Relaxed point defects in CuAlO2 (R-3m)

Each is one defect in a periodic cell, named by the atoms that it adds and removes. Nearby atoms may have rearranged, and its site needn't be the most stable one. Unless it was free, the lattice is the bulk crystal's, which may come from another functional.

One interstitial Fe atom (Al20Cu20FeO40, charge +2, atomic moments summing to 3.9 μB), loosely relaxed in r2SCAN:
81
Lattice="0 9.8551 0 7.1123 4.1063 -5.6476 -7.1123 4.1063 -5.6476" pbc="T T T"
O 1.418 10.674 -9.476
O -0.01 8.204 -9.444
O -1.431 10.663 -9.443
O 0.008 13.122 -9.434
O -1.421 15.588 -9.441
O 1.42 15.597 -9.443
Al -1.43 7.38 -8.487
Al 1.414 7.383 -8.484
Al -2.854 9.844 -8.484
Al -0.032 9.832 -8.454
Al -1.434 12.31 -8.487
Al -2.852 14.766 -8.489
Al -0.006 14.778 -8.48
Al 2.839 14.799 -8.457
Al 2.84 9.808 -8.406
Al 1.387 12.331 -8.409
O -2.83 6.546 -7.512
O 0.005 6.563 -7.513
O 2.839 6.58 -7.513
O -4.272 9.04 -7.513
O -1.439 9.017 -7.506
O 1.404 9.032 -7.515
O 4.274 9.031 -7.513
O -2.845 11.493 -7.513
O -0.008 11.475 -7.514
O 2.838 11.483 -7.532
O -1.414 13.945 -7.513
O -4.272 13.958 -7.509
O 1.428 13.964 -7.508
O 4.252 13.964 -7.509
Cu -4.268 4.128 -5.652
Cu -6.214 6.283 -5.721
Cu -2.325 6.29 -5.717
Cu 0.118 6.565 -5.653
Cu 2.842 6.577 -5.65
Cu 5.561 6.565 -5.655
Cu -4.268 9.545 -5.705
Cu 0.001 11.467 -5.65
Cu -5.744 11.556 -5.654
Cu -2.801 11.558 -5.655
Cu -1.357 13.866 -5.655
Cu 7.032 13.864 -5.656
Cu -7.106 9.014 -5.647
Cu -1.45 9.015 -5.646
Cu 1.412 9.031 -5.649
Cu 4.256 9.03 -5.648
Cu 2.842 11.493 -5.649
Cu 5.676 11.471 -5.649
Cu 4.238 13.95 -5.643
Cu 1.447 13.951 -5.642
Fe -4.274 7.318 -5.111
O -4.274 4.115 -3.79
O -1.426 4.097 -3.794
O 1.421 4.092 -3.782
O 4.257 4.092 -3.784
O -2.853 6.568 -3.823
O -0.005 6.556 -3.793
O 2.839 6.567 -3.792
O -4.273 9.01 -3.806
O -1.443 9.016 -3.785
O 1.414 9.023 -3.792
O 4.262 9.024 -3.791
O -2.856 11.491 -3.796
O -0.014 11.481 -3.795
O 2.839 11.49 -3.787
Al -2.85 3.277 -2.836
Al -0.005 3.272 -2.841
Al 2.84 3.27 -2.817
Al -1.403 5.727 -2.805
Al 1.42 5.739 -2.835
Al -2.821 8.223 -2.761
Al 0 8.203 -2.838
Al 2.839 8.207 -2.826
Al -1.429 10.672 -2.834
Al 1.418 10.659 -2.843
O 1.397 2.438 -1.868
O -1.439 2.457 -1.867
O 0.005 4.91 -1.859
O -1.425 7.369 -1.865
O 1.413 7.387 -1.864
O -0.019 9.838 -1.866

One interstitial Fe atom (Al20Cu20FeO40, charge +4), loosely relaxed in r2SCAN:
81
Lattice="0 9.8551 0 7.1123 4.1063 -5.6476 -7.1123 4.1063 -5.6476" pbc="T T T"
O 1.467 10.706 -9.467
O -0.003 8.224 -9.425
O -1.414 10.669 -9.423
O 0.022 13.127 -9.406
O -1.41 15.595 -9.429
O 1.432 15.601 -9.425
Al -1.428 7.386 -8.468
Al 1.415 7.398 -8.469
Al -2.852 9.854 -8.467
Al -1.43 12.318 -8.466
Al -2.846 14.772 -8.466
Al -0.002 14.787 -8.461
Al -0.049 9.83 -8.409
Al 2.843 9.809 -8.359
Al 1.378 12.346 -8.353
Al 2.842 14.836 -8.415
O -2.82 6.55 -7.501
O 0.011 6.574 -7.493
O 2.843 6.607 -7.486
O -1.445 9.021 -7.473
O -4.27 9.058 -7.499
O 1.4 9.051 -7.485
O 4.287 9.053 -7.485
O -2.838 11.5 -7.486
O -0.001 11.474 -7.483
O 2.843 11.501 -7.494
O -4.268 13.961 -7.485
O -1.405 13.95 -7.489
O 1.445 13.978 -7.479
O 4.241 13.979 -7.48
Cu -6.123 6.323 -5.708
Cu -2.414 6.318 -5.71
Cu -4.267 9.529 -5.708
Cu -4.264 4.142 -5.629
Cu 1.442 4.104 -5.615
Cu 4.229 4.117 -5.617
Cu 0.078 6.572 -5.637
Cu 2.847 6.606 -5.63
Cu 5.609 6.57 -5.635
Cu -7.067 9.012 -5.615
Cu -1.461 9.01 -5.615
Cu 1.413 9.044 -5.623
Cu 4.28 9.043 -5.623
Cu -0.002 11.471 -5.624
Cu 2.846 11.501 -5.618
Cu 5.69 11.464 -5.623
Cu -5.73 11.555 -5.636
Cu -2.81 11.558 -5.633
Cu -1.37 13.904 -5.635
Cu 7.055 13.902 -5.634
Fe -4.267 7.389 -4.865
O -4.269 4.13 -3.767
O -1.422 4.115 -3.776
O 1.427 4.1 -3.767
O 4.261 4.102 -3.769
O -2.893 6.596 -3.825
O -0.012 6.561 -3.777
O 2.845 6.58 -3.782
O -4.268 8.981 -3.817
O -1.447 9.021 -3.757
O 1.417 9.03 -3.775
O 4.27 9.029 -3.774
O -2.859 11.494 -3.776
O -0.014 11.489 -3.779
O 2.844 11.496 -3.769
Al -2.842 3.293 -2.82
Al 0.002 3.278 -2.819
Al 2.844 3.277 -2.785
Al -1.376 5.723 -2.763
Al 1.426 5.749 -2.82
Al 0.005 8.21 -2.818
Al 2.843 8.213 -2.801
Al -1.422 10.682 -2.813
Al 1.421 10.666 -2.818
Al -2.803 8.241 -2.705
O 1.397 2.443 -1.852
O -1.439 2.468 -1.844
O 0.02 4.915 -1.827
O -1.426 7.367 -1.835
O 1.413 7.394 -1.841
O -0.02 9.843 -1.84

One interstitial Fe atom (Al20Cu20FeO40, atomic moments summing to 3.8 μB), relaxed in r2SCAN:
81
Lattice="0 9.8551 0 7.1123 4.1063 -5.6476 -7.1123 4.1063 -5.6476" pbc="T T T"
O 0.059 8.191 -9.403
O 1.505 10.689 -9.405
O 0.043 13.131 -9.4
O -1.373 15.606 -9.428
O 1.46 15.597 -9.433
O -1.375 10.68 -9.274
Al -1.365 7.391 -8.459
Al 1.471 7.39 -8.463
Al 2.91 9.865 -8.451
Al -2.792 14.792 -8.457
Al 0.049 14.782 -8.475
Al 2.894 14.792 -8.468
Al -2.789 9.852 -8.404
Al 0.05 9.851 -8.444
Al -1.36 12.326 -8.403
Al 1.477 12.338 -8.444
O -2.786 6.574 -7.51
O 0.049 6.558 -7.497
O 2.867 6.571 -7.52
O -4.22 9.034 -7.493
O -1.362 9.006 -7.465
O 1.479 9.044 -7.502
O 4.317 9.074 -7.52
O -2.825 11.524 -7.477
O 0.089 11.506 -7.474
O 2.906 11.519 -7.495
O -4.222 13.977 -7.507
O -1.372 13.975 -7.497
O 1.477 13.974 -7.501
O 4.328 13.984 -7.516
Cu 6.605 6.078 -5.984
Cu 4.246 9.314 -5.651
Cu -4.232 4.136 -5.639
Cu -1.384 4.142 -5.649
Cu 1.475 4.117 -5.647
Cu 4.395 4.246 -5.641
Cu 2.666 6.51 -5.647
Fe -5.416 6.637 -5.629
Cu -2.76 6.592 -5.642
Cu 0.029 6.566 -5.639
Cu 7.093 8.863 -5.638
Cu -4.222 9.045 -5.63
Cu -1.359 9.014 -5.625
Cu 1.48 9.038 -5.643
Cu -5.646 11.475 -5.64
Cu -2.843 11.525 -5.638
Cu 0.099 11.491 -5.639
Cu 2.899 11.549 -5.641
Cu 5.745 11.511 -5.641
Cu -6.975 13.743 -5.629
Cu 4.845 7.148 -5.259
O -4.221 4.117 -3.772
O -1.385 4.145 -3.809
O 1.483 4.115 -3.79
O 4.333 4.127 -3.765
O -2.789 6.597 -3.778
O 0.05 6.58 -3.777
O 2.875 6.57 -3.756
O -4.219 9.042 -3.769
O -1.369 9.037 -3.777
O 1.48 9.029 -3.784
O 4.307 9.055 -3.762
O -2.826 11.5 -3.804
O 0.088 11.49 -3.799
O 2.906 11.511 -3.785
Al 0.042 3.307 -2.881
Al -1.381 10.685 -2.87
Al -2.805 3.298 -2.821
Al 2.917 3.301 -2.848
Al -1.371 5.763 -2.821
Al 1.464 5.751 -2.798
Al -2.791 8.23 -2.805
Al 0.053 8.216 -2.823
Al 2.886 8.221 -2.806
Al 1.486 10.674 -2.835
O -1.372 2.473 -2.006
O 1.508 2.479 -1.87
O 0.043 4.922 -1.877
O -1.366 7.405 -1.854
O 0.064 9.85 -1.872
O 1.462 7.394 -1.849

One interstitial Fe atom (Al20Cu20FeO40, charge -2, atomic moments summing to 2.1 μB), loosely relaxed in r2SCAN:
81
Lattice="0 9.8551 0 7.1123 4.1063 -5.6476 -7.1123 4.1063 -5.6476" pbc="T T T"
O -1.441 15.585 -9.477
O -0.015 8.153 -9.433
O -1.423 10.596 -9.437
O 1.404 10.59 -9.415
O -0.002 13.045 -9.447
O 1.403 15.537 -9.414
Al -1.45 7.333 -8.484
Al 1.395 7.328 -8.478
Al -2.869 9.792 -8.501
Al -0.026 9.786 -8.465
Al 2.815 9.783 -8.459
Al 1.384 12.238 -8.457
Al -1.453 12.257 -8.477
Al -2.868 14.715 -8.51
Al -0.029 14.712 -8.518
Al 2.814 14.708 -8.449
O -1.444 13.915 -7.675
O -2.873 6.507 -7.556
O -2.881 11.422 -7.641
O -0.025 6.524 -7.533
O 2.783 6.502 -7.466
O -4.306 8.941 -7.522
O -1.449 8.961 -7.535
O 1.385 8.968 -7.5
O 4.217 8.99 -7.466
O -0.019 11.417 -7.522
O 2.806 11.428 -7.5
O -4.291 13.902 -7.54
O 1.388 13.891 -7.52
O 4.227 13.854 -7.485
Cu -1.327 4.793 -5.828
Cu -3.205 10.876 -5.768
Cu 5.693 11.454 -5.664
Cu -5.654 6.504 -5.637
Cu 2.763 6.476 -5.633
Cu 5.727 6.469 -5.616
Cu -2.937 6.617 -5.647
Cu 0.034 6.682 -5.648
Fe -4.346 8.84 -5.642
Cu -7.014 8.965 -5.646
Cu -1.568 8.959 -5.641
Cu 1.362 9.003 -5.641
Cu 4.222 9.002 -5.642
Cu -5.665 11.358 -5.645
Cu -0.014 11.384 -5.639
Cu 2.774 11.432 -5.648
Cu -7.092 13.885 -5.639
Cu -4.139 13.886 -5.638
Cu 1.268 13.897 -5.646
Cu 4.228 13.875 -5.64
Cu -2.001 12.644 -5.139
O 1.382 4.028 -3.772
O 4.231 4.049 -3.793
O -0.023 6.523 -3.766
O 2.785 6.475 -3.799
O -4.302 8.937 -3.766
O 1.386 8.966 -3.781
O 4.213 8.97 -3.825
O 2.807 11.433 -3.795
O -4.29 4.033 -3.727
O -2.878 6.496 -3.742
O -1.449 8.959 -3.747
O -0.022 11.41 -3.74
O -1.449 4.023 -3.611
O -2.866 11.427 -3.644
Al -0.02 3.214 -2.774
Al 2.815 3.209 -2.843
Al -1.449 5.678 -2.808
Al 1.386 5.682 -2.825
Al -2.871 8.128 -2.809
Al -0.024 8.143 -2.81
Al 2.82 8.147 -2.836
Al -1.449 10.591 -2.781
Al 1.402 10.601 -2.807
Al -2.882 3.219 -2.694
O 1.409 2.388 -1.86
O -1.444 7.319 -1.858
O 1.4 7.329 -1.873
O -1.426 2.368 -1.793
O -0.004 4.884 -1.849
O -0.017 9.772 -1.846

One interstitial Fe atom (Al20Cu20FeO40, charge -4, atomic moments summing to 2.3 μB), loosely relaxed in r2SCAN:
81
Lattice="0 9.8551 0 7.1123 4.1063 -5.6476 -7.1123 4.1063 -5.6476" pbc="T T T"
O -1.376 15.573 -9.459
O 0.028 8.21 -9.429
O -1.413 10.706 -9.425
O 0.01 13.12 -9.356
O 1.43 15.593 -9.421
O 1.461 10.679 -9.205
Al -1.418 7.408 -8.519
Al 1.431 7.374 -8.471
Al -2.839 9.867 -8.518
Al -1.421 12.331 -8.472
Al -2.855 14.792 -8.488
Al -0.002 14.772 -8.481
Al 2.843 14.753 -8.481
Al -0.004 9.849 -8.439
Al 2.839 9.812 -8.309
Al 1.399 12.313 -8.346
O -2.859 6.607 -7.761
O -4.273 9.044 -7.745
O 0.014 6.563 -7.555
O -1.431 9.04 -7.578
O -4.271 13.966 -7.565
O 2.843 6.526 -7.504
O -2.847 11.516 -7.537
O -0.057 11.493 -7.456
O -1.429 13.961 -7.529
O 1.399 13.995 -7.49
O 4.288 13.998 -7.48
O 1.385 8.976 -7.437
O 4.293 8.963 -7.427
O 2.82 11.499 -7.351
Cu -2.349 6.281 -5.86
Cu -6.124 6.353 -5.798
Cu -4.259 9.507 -5.805
Cu 1.325 4.203 -5.68
Cu 4.329 4.214 -5.677
Cu -0.026 6.619 -5.654
Cu 2.827 6.582 -5.661
Cu 5.703 6.626 -5.653
Cu -5.697 11.444 -5.652
Cu -2.836 11.456 -5.653
Cu -4.235 4.708 -5.623
Cu -1.878 8.708 -5.637
Cu -6.694 8.818 -5.64
Cu 1.364 8.977 -5.61
Cu 4.306 8.981 -5.607
Cu 2.817 11.435 -5.593
Cu -0.105 11.492 -5.631
Cu 5.805 11.47 -5.625
Cu -7.011 13.949 -5.648
Cu -1.497 13.943 -5.64
Fe -4.188 7.328 -5.009
O 1.376 4.136 -3.88
O 4.306 4.149 -3.887
O -1.452 4.082 -3.754
O 0.002 6.599 -3.756
O 2.845 6.648 -3.823
O 1.401 9.04 -3.78
O 4.277 9.04 -3.78
O -2.854 11.488 -3.767
O -0.052 11.466 -3.808
O 2.83 11.459 -3.827
O -4.272 4.097 -3.673
O -1.436 9.019 -3.693
O -4.261 8.949 -3.568
O -2.897 6.581 -3.495
Al -0.01 3.296 -2.865
Al 2.837 3.304 -2.934
Al 1.412 5.763 -2.867
Al -2.859 3.265 -2.815
Al -1.424 5.742 -2.799
Al -0.004 8.223 -2.82
Al 2.842 8.241 -2.808
Al -1.424 10.662 -2.832
Al 1.426 10.683 -2.84
Al -2.823 8.208 -2.668
O 1.416 2.491 -2.075
O -1.427 2.446 -1.879
O 0.005 4.927 -1.92
O 1.43 7.416 -1.883
O 0.015 9.864 -1.868
O -1.359 7.392 -1.791

One interstitial Fe atom (Al20Cu20FeO40, charge -3, atomic moments summing to 1.3 μB), loosely relaxed in r2SCAN:
81
Lattice="0 9.8551 0 7.1123 4.1063 -5.6476 -7.1123 4.1063 -5.6476" pbc="T T T"
O 0.005 13.049 -9.45
O -1.434 15.588 -9.486
O -0.011 8.158 -9.441
O -1.413 10.602 -9.445
O 1.409 10.589 -9.411
O 1.413 15.534 -9.414
Al -1.448 7.335 -8.488
Al 1.397 7.328 -8.481
Al -2.869 9.794 -8.514
Al -0.023 9.788 -8.468
Al 1.388 12.239 -8.457
Al -1.448 12.262 -8.487
Al -2.869 14.724 -8.521
Al -0.025 14.719 -8.519
Al 2.814 9.78 -8.45
Al 2.817 14.705 -8.438
O -2.881 11.433 -7.693
O -1.443 13.917 -7.692
O -2.883 6.513 -7.607
O -0.015 6.528 -7.562
O -1.449 8.967 -7.554
O 2.771 6.507 -7.454
O -4.301 8.947 -7.539
O 1.381 8.967 -7.5
O 4.216 8.98 -7.458
O -0.016 11.418 -7.534
O 2.798 11.427 -7.488
O 4.227 13.843 -7.468
O -4.288 13.903 -7.549
O 1.379 13.893 -7.517
Cu -1.418 4.794 -5.842
Cu -3.171 10.861 -5.82
Cu 5.711 11.454 -5.662
Cu -5.616 6.517 -5.636
Cu 2.724 6.484 -5.629
Cu 5.746 6.468 -5.612
Cu -2.899 6.658 -5.648
Cu -0.045 6.677 -5.648
Fe -4.33 8.842 -5.632
Cu -1.582 8.947 -5.635
Cu -6.979 8.964 -5.649
Cu 1.335 8.995 -5.64
Cu 4.214 9.005 -5.645
Cu -5.625 11.34 -5.643
Cu -0.04 11.356 -5.638
Cu 2.738 11.427 -5.647
Cu -7.067 13.889 -5.638
Cu -4.1 13.884 -5.637
Cu 1.216 13.902 -5.647
Cu 4.225 13.876 -5.639
Cu -1.997 12.613 -5.128
O 1.372 4.028 -3.777
O 4.233 4.058 -3.807
O 2.776 6.478 -3.807
O 1.381 8.966 -3.779
O 4.212 8.985 -3.839
O 2.796 11.434 -3.804
O -4.288 4.031 -3.719
O -2.89 6.497 -3.697
O -0.014 6.521 -3.741
O -4.298 8.938 -3.74
O -1.445 8.958 -3.719
O -0.02 11.405 -3.724
O -1.454 4.008 -3.598
O -2.867 11.43 -3.583
Al 2.813 3.217 -2.853
Al 2.82 8.154 -2.852
Al -0.021 3.211 -2.772
Al -1.449 5.674 -2.817
Al 1.388 5.682 -2.822
Al -2.87 8.122 -2.794
Al -0.022 8.138 -2.802
Al -1.449 10.589 -2.768
Al 1.403 10.603 -2.805
Al -2.881 3.211 -2.683
O 1.415 2.394 -1.863
O 1.414 7.334 -1.871
O -1.41 2.365 -1.776
O -0.001 4.879 -1.849
O -1.436 7.311 -1.845
O -0.008 9.769 -1.838

One interstitial Fe atom (Al20Cu20FeO40, charge -1, atomic moments summing to 1.3 μB), loosely relaxed in r2SCAN:
81
Lattice="0 9.8551 0 7.1123 4.1063 -5.6476 -7.1123 4.1063 -5.6476" pbc="T T T"
Cu 0.003 17.988 -11.29
O -1.443 15.57 -9.459
O -0.019 8.149 -9.435
O -1.433 10.605 -9.436
O 1.399 10.593 -9.416
O -0.019 13.053 -9.428
O 1.397 15.537 -9.416
Al -1.45 7.332 -8.48
Al 1.395 7.327 -8.478
Al -2.87 9.788 -8.497
Al -0.029 9.784 -8.469
Al 2.816 9.785 -8.463
Al 1.382 12.238 -8.455
Al -1.454 12.257 -8.458
Al -2.869 14.716 -8.493
Al -0.028 14.713 -8.505
Al 2.809 14.707 -8.451
O -2.884 11.416 -7.594
O -1.442 13.927 -7.605
O -2.872 6.507 -7.539
O -0.023 6.521 -7.519
O 2.795 6.5 -7.478
O -4.309 8.942 -7.523
O -1.45 8.962 -7.531
O 1.391 8.966 -7.504
O 4.226 8.982 -7.473
O -0.02 11.415 -7.51
O 2.812 11.428 -7.5
O -4.29 13.897 -7.521
O 1.389 13.891 -7.51
O 4.228 13.869 -7.493
Cu -1.314 4.774 -5.784
Cu -3.237 10.896 -5.741
Cu 5.688 11.446 -5.655
Cu -5.681 6.51 -5.638
Cu 2.786 6.49 -5.636
Cu 5.703 6.497 -5.629
Cu -2.94 6.627 -5.645
Cu 0.051 6.687 -5.648
Fe -4.363 8.84 -5.647
Cu -7.04 8.959 -5.641
Cu -1.564 8.958 -5.644
Cu 1.383 8.993 -5.643
Cu 4.24 8.985 -5.635
Cu -5.709 11.353 -5.646
Cu 0.031 11.36 -5.64
Cu 2.801 11.427 -5.646
Cu -4.181 13.869 -5.635
Cu 1.333 13.895 -5.646
Cu 4.231 13.88 -5.644
Cu -1.964 12.61 -5.177
O 1.385 4.032 -3.782
O 4.232 4.044 -3.794
O -2.872 6.495 -3.753
O -0.027 6.519 -3.78
O 2.794 6.484 -3.795
O -4.309 8.939 -3.767
O -1.45 8.96 -3.757
O 1.392 8.969 -3.782
O 4.227 8.969 -3.8
O -0.024 11.415 -3.757
O 2.811 11.427 -3.791
O -4.285 4.031 -3.746
O -1.444 4.045 -3.683
O -2.873 11.42 -3.695
Al -0.02 3.219 -2.79
Al 2.816 3.208 -2.841
Al -1.449 5.685 -2.8
Al 1.387 5.683 -2.828
Al -2.872 8.133 -2.812
Al -0.026 8.147 -2.816
Al 2.819 8.145 -2.828
Al -1.451 10.592 -2.792
Al 1.402 10.602 -2.805
Al -2.885 3.224 -2.721
O 1.402 2.39 -1.863
O -0.015 4.877 -1.857
O -1.445 7.323 -1.856
O 1.391 7.327 -1.875
O -0.021 9.779 -1.85
O -1.437 2.383 -1.825

One interstitial Fe atom (Al20Cu20FeO40, charge +1, atomic moments summing to 3 μB), loosely relaxed in r2SCAN:
81
Lattice="0 9.8551 0 7.1123 4.1063 -5.6476 -7.1123 4.1063 -5.6476" pbc="T T T"
O 0.039 8.216 -9.432
O -1.399 10.672 -9.447
O 1.504 10.659 -9.434
O 0.048 13.156 -9.43
O -1.38 15.601 -9.433
O 1.461 15.605 -9.431
Al -1.377 7.389 -8.476
Al 1.458 7.393 -8.482
Al -2.81 9.849 -8.45
Al 0.034 9.844 -8.467
Al -1.386 12.319 -8.472
Al 1.471 12.325 -8.464
Al -2.798 14.777 -8.473
Al 0.041 14.785 -8.457
Al 2.882 14.78 -8.468
Al 2.905 9.842 -8.433
O -2.792 6.567 -7.511
O 0.038 6.573 -7.507
O 2.863 6.571 -7.501
O -4.224 9.031 -7.517
O -1.387 9.03 -7.509
O 1.463 9.034 -7.509
O 4.321 9.023 -7.499
O -2.807 11.492 -7.508
O 0.045 11.49 -7.532
O 2.888 11.491 -7.505
O 4.304 13.947 -7.505
O -4.219 13.956 -7.511
O -1.38 13.958 -7.505
O 1.464 13.962 -7.501
Cu -7.046 4.176 -5.651
Cu 0.04 11.498 -5.656
Cu 4.252 13.757 -5.65
Cu 4.827 6.186 -5.641
Fe -5.273 6.436 -5.647
Cu -2.71 6.569 -5.645
Cu 0 6.576 -5.647
Cu 2.579 6.621 -5.646
Cu 6.792 7.075 -5.647
Cu -4.227 9.013 -5.646
Cu -1.383 9.04 -5.646
Cu 1.439 9.045 -5.649
Cu 4.331 9.003 -5.643
Cu -6.999 9.325 -5.643
Cu -5.632 11.531 -5.646
Cu -2.803 11.487 -5.64
Cu 2.874 11.473 -5.647
Cu 5.734 11.507 -5.647
Cu -4.191 13.907 -5.646
Cu -1.372 13.946 -5.644
Cu 1.45 13.946 -5.642
O -4.219 4.101 -3.78
O -1.377 4.103 -3.779
O 1.462 4.098 -3.781
O 4.308 4.09 -3.794
O -2.793 6.561 -3.778
O 0.038 6.571 -3.787
O 2.864 6.572 -3.789
O -4.227 9.032 -3.777
O -1.382 9.033 -3.785
O 1.463 9.03 -3.791
O 4.311 9.025 -3.787
O -2.807 11.494 -3.772
O 0.045 11.504 -3.783
O 2.89 11.489 -3.79
Al -2.803 3.282 -2.823
Al 0.041 3.287 -2.84
Al 2.899 3.285 -2.842
Al -1.376 5.75 -2.82
Al 1.464 5.749 -2.82
Al -2.801 8.208 -2.83
Al 0.042 8.214 -2.819
Al 2.886 8.212 -2.823
Al -1.378 10.672 -2.822
Al 1.468 10.662 -2.842
O 1.502 2.449 -1.861
O 0.049 4.945 -1.859
O -1.378 7.394 -1.859
O 1.465 7.396 -1.859
O 0.045 9.861 -1.87
O -1.395 2.456 -1.843

One interstitial Fe atom (Al20Cu20FeO40, charge +3, atomic moments summing to 5 μB), relaxed in r2SCAN:
81
Lattice="0 9.8551 0 7.1123 4.1063 -5.6476 -7.1123 4.1063 -5.6476" pbc="T T T"
Cu 0.002 13.122 -11.293
O 1.449 10.686 -9.491
O -0.009 8.21 -9.447
O -1.423 10.659 -9.446
O 0.01 13.119 -9.434
O -1.425 15.589 -9.44
O 1.422 15.594 -9.447
Al -1.431 7.379 -8.488
Al 1.412 7.386 -8.484
Al -2.852 9.841 -8.488
Al -1.435 12.308 -8.489
Al -2.853 14.758 -8.489
Al -0.009 14.778 -8.483
Al -0.041 9.827 -8.443
Al 2.837 9.806 -8.396
Al 1.379 12.331 -8.399
Al 2.838 14.813 -8.446
O -2.84 6.547 -7.501
O 0.002 6.564 -7.513
O 2.838 6.589 -7.512
O -4.275 9.034 -7.502
O -1.446 9.012 -7.499
O 1.399 9.037 -7.515
O 4.276 9.037 -7.516
O -2.845 11.486 -7.509
O -0.007 11.469 -7.515
O 2.838 11.489 -7.532
O -1.413 13.943 -7.51
O -4.273 13.953 -7.505
O 1.434 13.964 -7.516
O 4.244 13.965 -7.515
Cu -4.268 4.116 -5.651
Cu -6.17 6.296 -5.708
Cu -2.34 6.278 -5.712
Cu 0.106 6.563 -5.655
Cu 5.583 6.559 -5.658
Cu -4.275 9.573 -5.709
Cu -5.752 11.559 -5.656
Cu -2.796 11.559 -5.656
Cu -1.351 13.869 -5.655
Cu 7.031 13.881 -5.656
Cu 2.844 6.578 -5.649
Cu -1.45 9.014 -5.642
Cu 1.413 9.033 -5.649
Cu 4.256 9.031 -5.648
Cu 0.005 11.465 -5.649
Cu 2.841 11.489 -5.648
Cu 5.665 11.467 -5.647
Cu 1.451 13.949 -5.646
Cu 4.232 13.953 -5.646
Fe -4.251 7.373 -5.103
O -4.275 4.119 -3.792
O -1.428 4.102 -3.797
O 1.421 4.089 -3.785
O 4.256 4.089 -3.785
O -2.88 6.576 -3.842
O -0.014 6.553 -3.796
O 2.838 6.559 -3.79
O -4.275 8.985 -3.841
O -1.45 9.012 -3.784
O 1.412 9.018 -3.794
O 4.262 9.017 -3.793
O -2.859 11.488 -3.8
O -0.011 11.482 -3.794
O 2.839 11.486 -3.784
Al -2.849 3.28 -2.836
Al -0.005 3.272 -2.841
Al 2.838 3.268 -2.837
Al -1.396 5.721 -2.795
Al 1.417 5.736 -2.839
Al 0 8.201 -2.84
Al 2.838 8.202 -2.828
Al -1.427 10.673 -2.836
Al 1.417 10.652 -2.842
Al -2.815 8.225 -2.743
O 1.402 2.438 -1.857
O -1.438 2.458 -1.867
O 0.01 4.906 -1.854
O -1.428 7.363 -1.865
O 1.412 7.381 -1.862
O -0.021 9.836 -1.864
